Relaxed structures: amorphous SiO2/HfO2 with an oxide layer of 75% Ac and 25% Ti

Each slab has the added oxide between SiO2 below and HfO2 above. Learned potentials melted, quenched and relaxed it. DFT then relaxed only its middle, for up to 12 steps.

A slab (Ac6Hf24O109Si24Ti2), relaxed in r2SCAN:
165
Lattice="10.5 0 0 0 10.5 0 0 0 30" pbc="T T F"
O 8.124 0.929 5.404
O 7.974 6.078 5.548
O 9.106 3.44 5.604
O 7.489 8.835 5.621
O 5.513 0.102 5.717
O 0.269 1.223 5.676
Si 9.298 1.867 6.042
Si 7.098 10.354 6.065
O 2.879 0.58 6.216
O 4.642 2.486 6.308
Si 8.251 4.642 6.326
O 5.643 7.14 6.341
Si 7.268 7.373 6.301
O 6.774 4.021 6.526
O 1.047 9.253 6.48
Si 1.318 0.357 6.596
Si 4.408 0.924 6.6
O 4.247 4.987 6.563
O 2.831 7.26 6.66
Si 5.257 3.793 6.995
Si 4.265 6.544 6.983
Si 1.547 7.996 7.386
O 7.22 0.104 7.677
O 9.171 1.807 7.662
O 9.016 5.047 7.715
O 0.276 7.023 7.669
O 8.074 7.434 7.735
O 1.049 0.831 8.133
O 4.71 0.629 8.19
Si 9.333 6.546 8.289
O 5.75 8.758 8.494
O 5.366 3.629 8.607
O 4.401 6.579 8.605
Si 6.03 10.327 8.731
Si 10.263 1.562 8.814
O 2.059 8.61 8.794
O 2.837 3.448 9.167
O 0.277 2.948 9.462
Si 5.202 7.633 9.515
Si 4.307 3.78 9.823
O 9.19 6.615 9.879
O 9.58 0.662 9.974
Si 1.664 3.147 10.245
O 6.419 6.867 10.247
O 6.364 10.426 10.331
Si 2.493 8.443 10.358
O 4.137 8.384 10.517
O 4.013 5.145 10.717
O 4.893 2.735 10.891
Si 7.933 6.999 10.854
O 2.088 1.787 11.018
O 2.036 7.004 10.956
O 8.667 2.784 11.215
O 1.535 4.433 11.228
O 8.088 8.567 11.19
O 1.911 9.676 11.245
Si 9.216 1.285 11.434
Si 2.646 5.601 11.509
Si 7.1 9.781 11.66
Si 1.596 0.604 12.009
O 8.062 5.928 12.051
O 8.088 0.44 12.219
O 0.04 1.036 12.336
Ti 8.006 4.084 12.319
Si 5.005 2.612 12.506
O 5.17 1.113 12.94
O 6.354 3.495 12.96
O 2.927 5.709 13.105
O 6.44 9.284 13.054
O 3.687 3.264 13.184
O 2.19 0.559 13.485
O 8.984 3.807 13.7
Si 2.923 4.38 14.101
Ac 4.193 9.845 14.118
O 1.435 3.941 14.518
Ti 7.653 10.129 14.615
O 0.984 7.547 14.661
O 8.809 0.996 14.854
Ac 9.988 5.678 15.156
Ac 0.602 1.564 15.29
Ac 7.304 3.022 15.425
O 3.846 4.519 15.449
O 6.352 0.539 15.52
O 7.588 5.477 15.635
O 8.002 8.802 15.673
O 3.911 1.166 15.972
Si 0.914 8.275 16.084
O 0.4 9.815 16.1
O 5.014 8.822 16.261
Hf 3.844 2.941 16.815
O 9.364 3.321 16.768
Ac 5.845 6.521 16.82
O 2.307 8.194 16.948
O 10.359 7.317 16.973
O 5.72 3.724 17.191
Hf 5.276 10.491 17.24
O 1.93 2.779 17.3
Ac 8.929 8.913 18.031
O 6.896 10.412 18.445
O 4.651 1.813 18.456
Hf 9.145 3.614 18.68
O 3.908 9.96 18.709
O 0.349 4.831 18.772
O 7.468 4.831 18.761
O 7.014 7.407 18.804
O 3.703 4.237 18.901
O 4.135 7.114 18.909
Hf 2.534 8.554 18.853
O 0.716 9.647 18.885
O 7.649 2.342 19.238
Hf 1.756 3.36 19.183
Hf 5.862 3.428 19.225
O 10.471 2.204 19.376
O 9.29 7.291 20.137
Hf 3.7 5.812 20.247
Hf 7.556 6.202 20.229
O 1.966 7.111 20.205
Hf 0.582 0.48 20.305
Hf 4.031 0.721 20.316
Hf 7.202 0.662 20.317
O 2.296 1.81 20.29
Hf 0.282 6.058 20.394
O 9.089 10.346 20.648
O 5.606 2.057 20.731
O 5.643 5.021 20.663
O 2.017 4.646 20.839
O 9.132 4.725 20.789
O 2.324 9.866 20.837
O 5.637 9.964 20.863
O 0.391 0.661 22.454
O 3.891 0.668 22.45
O 7.391 0.669 22.452
O 0.395 5.911 22.457
O 3.892 5.92 22.455
O 7.391 5.921 22.458
O 0.393 3.386 22.648
O 7.395 3.395 22.646
O 0.392 8.635 22.639
O 3.892 3.394 22.651
O 3.893 8.642 22.653
O 7.391 8.642 22.651
Hf 2.142 4.507 22.94
Hf 5.643 4.511 22.936
Hf 9.146 4.509 22.939
Hf 2.141 9.756 22.932
Hf 5.641 9.759 22.938
Hf 9.143 9.758 22.933
Hf 0.391 1.918 24.039
Hf 3.891 1.921 24.036
Hf 7.392 1.925 24.035
Hf 0.392 7.173 24.037
Hf 3.891 7.171 24.041
Hf 7.391 7.174 24.042
O 2.14 0.626 24.404
O 5.639 0.631 24.407
O 9.141 0.628 24.406
O 2.144 5.878 24.412
O 5.64 5.88 24.41
O 9.142 5.88 24.41
O 2.14 3.068 24.468
O 5.644 3.071 24.46
O 9.142 3.07 24.465
O 2.137 8.32 24.463
O 5.642 8.322 24.47
O 9.146 8.322 24.462

A slab (Ac6Hf24O109Si24Ti2), relaxed in r2SCAN:
165
Lattice="10.5 0 0 0 10.5 0 0 0 30" pbc="T T F"
O 4.651 5.591 5.438
O 7.371 4.934 5.466
O 1.428 1.684 5.713
O 9.384 2.866 5.708
O 2.756 3.813 5.674
O 6.246 7.569 5.653
O 9.777 0.232 5.978
Si 6.162 5.963 5.955
O 4.251 1.66 6.14
Si 10.389 1.69 6.282
O 6.855 2.518 6.318
Si 8.045 3.649 6.294
Si 3.29 5.213 6.257
O 2.093 6.323 6.269
O 6.211 10.37 6.279
Si 2.782 2.344 6.362
O 8.3 8.687 6.426
O 0.492 8.458 6.616
Si 6.706 8.83 6.599
Si 5.757 1.38 6.753
Si 9.676 9.382 6.861
Si 1.117 7.121 7.308
O 6.214 5.723 7.561
O 8.59 4.231 7.734
O 3.717 4.89 7.787
O 10.267 6.33 7.793
O 10.495 1.789 7.913
O 2.528 2.356 7.981
O 6.161 8.542 8.095
O 5.701 1.542 8.366
O 9.468 9.701 8.432
O 0.676 4.146 8.598
Si 9.78 4.975 8.56
Si 5.046 5.304 8.592
O 2.06 7.514 8.579
Si 1.121 2.605 8.755
O 5.386 4.064 9.479
O 4.972 6.618 9.537
Si 5.293 8.21 9.469
Si 5.669 2.503 9.666
O 3.829 8.86 9.822
Si 2.329 8.143 10.031
Si 10.079 9.633 9.957
O 9.113 4.906 10.064
O 1.13 9.274 10.078
O 7.201 2.641 10.221
O 1.617 2.27 10.262
O 4.448 1.974 10.566
O 6.31 8.718 10.632
O 9.021 8.632 10.732
O 9.991 0.509 10.815
Si 8.138 3.811 10.929
O 2.113 7.014 11.113
Si 2.986 2.284 11.242
O 9.273 2.784 11.527
Si 7.632 9.045 11.457
O 7.702 0.169 11.862
Si 9.075 1.203 11.944
O 2.892 3.651 12.029
O 7.461 4.566 12.132
Ac 1.07 5.125 12.137
O 2.858 0.984 12.206
O 7.515 8.274 12.886
O 2.48 9.09 12.998
Si 3.322 10.461 13.332
O 9.215 1.293 13.552
O 4.849 10.119 13.788
O 9.32 6.337 13.851
O 1.937 6.524 13.968
Si 8.089 7.323 14.099
Si 2.159 8.083 14.214
O 0.398 4.005 14.267
Ac 8.044 4.108 14.405
Ac 7.12 0.185 14.536
O 6.172 2.462 14.639
O 2.782 0.48 14.79
O 6.911 6.464 14.797
O 0.76 8.565 14.986
O 8.591 8.558 15.096
O 3.437 8.178 15.241
Ac 0.847 2.018 15.489
Si 9.969 9.113 15.835
Ti 4.053 9.92 15.943
O 9.769 0.175 16.001
Ac 0.509 5.884 15.951
Ti 5.135 2.559 16.162
O 3.313 2.923 16.247
Ac 4.871 6.412 16.269
O 5.385 0.73 16.372
O 9.545 3.804 16.556
O 6.092 4.094 16.702
O 2.664 5.39 16.923
O 5.491 8.741 16.903
O 2.698 9.896 17.058
O 10.009 8.317 17.242
Hf 2.946 3.805 18.087
O 1.075 2.91 18.237
O 4.713 2.667 18.363
O 7.851 2.558 18.513
Hf 9.609 3.848 18.516
O 0.351 5.511 18.491
O 4.619 5.248 18.646
O 7.946 5.211 18.65
O 7.915 10.145 18.714
O 0.854 0.253 18.767
Hf 6.322 3.905 18.848
Hf 5.997 9.347 18.794
O 4.454 0.136 18.86
Hf 9.858 9.351 19.016
Hf 2.641 9.587 18.997
O 4.008 8.112 19.24
O 1.225 8.254 19.463
O 6.416 7.625 19.716
O 2.804 2.753 20.114
O 9.393 7.735 20.08
Hf 7.936 1.298 20.155
Hf 4.493 1.567 20.236
Hf 1.037 1.681 20.166
O 9.731 2.543 20.174
Hf 0.737 6.46 20.165
Hf 4.5 6.473 20.202
Hf 7.941 6.402 20.262
O 6.237 2.591 20.457
O 2.628 5.691 20.578
O 6.204 0.037 20.667
O 9.614 0.052 20.712
O 2.652 0.211 20.715
O 6.181 5.252 20.699
O 9.639 5.244 20.758
O 4.408 1.274 22.344
O 7.917 1.277 22.342
O 0.914 6.524 22.347
O 4.411 6.525 22.347
O 7.914 6.527 22.344
O 0.913 1.275 22.35
O 0.912 4.002 22.54
O 4.409 4.003 22.536
O 7.91 4.005 22.537
O 0.914 9.25 22.538
O 4.41 9.253 22.542
O 7.913 9.257 22.538
Hf 2.66 5.122 22.831
Hf 6.16 5.122 22.83
Hf 9.661 5.121 22.83
Hf 2.661 10.371 22.836
Hf 6.161 10.37 22.829
Hf 9.665 10.373 22.831
Hf 0.911 2.537 23.932
Hf 4.409 2.536 23.925
Hf 7.911 2.535 23.925
Hf 0.911 7.786 23.93
Hf 4.411 7.785 23.93
Hf 7.912 7.788 23.927
O 2.662 1.248 24.304
O 6.162 1.247 24.295
O 9.661 1.247 24.302
O 2.661 6.497 24.302
O 6.163 6.497 24.299
O 9.662 6.498 24.298
O 2.661 3.689 24.358
O 6.158 3.686 24.351
O 9.659 3.688 24.355
O 2.66 8.938 24.362
O 6.162 8.938 24.355
O 9.662 8.94 24.356

A slab (Ac6Hf24O109Si24Ti2), relaxed in r2SCAN:
165
Lattice="10.5 0 0 0 10.5 0 0 0 30" pbc="T T F"
O 0.847 8.879 5.299
O 0.932 1.259 5.515
O 0.265 6.257 5.626
O 2.784 7.264 5.642
Si 1.23 7.497 6.07
O 1.045 3.868 6.22
Si 0.783 10.255 6.15
O 8.918 4.305 6.288
O 5.348 8.243 6.252
O 4.71 5.647 6.379
Si 10.377 4.962 6.533
Si 4.135 7.156 6.499
Si 1.398 2.364 6.644
O 9.794 10.191 6.747
O 8.168 1.87 6.87
O 2.973 2.084 6.946
O 4.761 0.127 7.036
O 6.418 3.913 7.067
Si 7.937 3.423 7.243
O 2.071 10.156 7.169
Si 5.804 9.42 7.32
O 7.31 9.97 7.252
Si 8.584 0.428 7.494
Si 3.33 0.616 7.575
Si 5.347 4.935 7.695
O 1.03 7.616 7.699
O 0.608 2.029 8.025
O 10.328 5.417 8.095
O 3.703 7.353 8.057
O 4.253 4.157 8.604
O 5.888 6.121 8.717
O 8.192 3.64 8.817
O 5.713 8.797 8.823
Si 0.256 6.779 8.864
O 9.165 0.664 9.016
Si 4.938 7.411 9.114
O 3.46 0.611 9.183
Si 10.491 1.552 9.431
O 9.441 7.321 9.652
O 1.437 6.665 9.973
Si 3.999 3.784 10.202
O 1.066 0.742 10.281
O 10.199 2.94 10.257
Si 8.736 3.622 10.327
Si 2.673 0.952 10.541
O 4.159 7.335 10.536
O 3.025 2.551 10.634
O 5.42 3.769 10.894
O 3.076 4.953 10.931
Si 2.75 6.537 10.904
O 8.644 5.139 10.95
Si 8.919 6.75 11.084
O 7.995 2.696 11.45
O 7.621 7.531 11.662
O 3.11 10.481 11.694
O 10.099 6.913 12.201
O 2.461 6.916 12.427
Si 8.489 2.03 12.912
Ac 6.287 4.246 12.946
O 9.502 0.858 13.056
Si 7.158 7.883 13.236
Ac 3.405 9.021 13.405
O 0.652 9.193 13.431
O 6.353 9.274 13.441
Si 10.238 7.914 13.483
O 7.029 1.781 13.601
O 9.074 3.435 13.645
Ac 1.879 4.731 13.642
O 6.33 6.619 13.767
O 4.244 0.932 13.968
O 8.654 8.03 14.028
O 4.146 3.914 14.134
O 1.819 2.366 14.158
Hf 5.983 0.396 14.737
O 0.417 6.982 14.684
Ti 3.373 2.2 15.044
Ac 0.233 0.555 15.15
Si 8.949 3.606 15.313
O 2.926 6.489 15.255
O 7.716 4.653 15.477
O 4.678 9.554 15.738
O 10.326 4.43 15.801
Si 1.674 7.364 15.753
O 2.04 8.928 15.834
O 5.428 2.066 15.947
O 8.915 2.161 15.982
O 2.609 0.977 16.276
Ac 4.965 5.077 16.288
O 2.709 3.826 16.381
Ac 8.783 6.709 16.512
O 7.066 10.46 16.593
O 9.507 9.43 16.784
O 0.973 6.844 17.099
O 6.445 6.779 17.098
Hf 3.449 9.907 17.19
Hf 1.113 4.281 17.45
Si 8.236 9.876 17.641
Hf 6.353 1.628 17.662
O 6.538 3.663 17.823
O 4.523 1.018 18.288
O 0.755 2.573 18.312
O 10.045 5.471 18.508
O 7.788 8.588 18.541
O 4.742 8.787 18.618
O 8.2 0.695 18.652
O 2.201 8.883 18.733
O 2.199 5.4 18.84
O 4.999 5.464 18.925
Hf 6.183 7.395 18.956
Hf 1.212 7.165 19.169
Ti 6.504 4.173 19.54
O 6.358 2.035 19.742
O 7.471 5.836 19.742
Hf 1.172 2.049 20.145
O 2.855 3.275 20.232
O 8.233 3.488 20.212
O 2.623 0.564 20.257
Hf 4.312 1.748 20.258
Hf 3.592 5.279 20.349
Hf 9.356 5.278 20.345
Hf 3.669 8.967 20.353
Hf 8.278 1.566 20.538
O 10.151 0.768 20.633
O 2.64 7.14 20.592
O 10.404 6.997 20.721
O 5.149 7.354 20.81
O 5.091 0.003 20.922
O 0.148 3.723 20.896
O 5.174 3.822 20.867
O 3.875 1.943 22.487
O 9.123 1.941 22.483
O 3.87 5.435 22.489
O 9.12 5.435 22.491
O 3.874 8.934 22.49
O 9.122 8.932 22.489
O 1.148 1.938 22.684
O 6.399 1.936 22.679
O 1.146 5.437 22.692
O 6.397 5.435 22.686
O 1.148 8.934 22.687
O 6.398 8.935 22.684
Hf 0.036 0.186 22.97
Hf 5.286 0.186 22.973
Hf 0.033 3.686 22.976
Hf 5.282 3.685 22.972
Hf 0.033 7.186 22.979
Hf 5.283 7.184 22.973
Hf 2.62 1.937 24.071
Hf 7.87 1.937 24.067
Hf 2.619 5.435 24.076
Hf 7.868 5.434 24.074
Hf 2.619 8.934 24.074
Hf 7.868 8.934 24.072
O 3.913 0.188 24.442
O 9.162 0.188 24.438
O 3.911 3.685 24.445
O 9.162 3.685 24.448
O 3.91 7.185 24.444
O 9.16 7.186 24.449
O 1.473 0.187 24.497
O 6.723 0.188 24.497
O 1.47 3.684 24.503
O 6.721 3.684 24.497
O 1.47 7.188 24.507
O 6.72 7.186 24.5
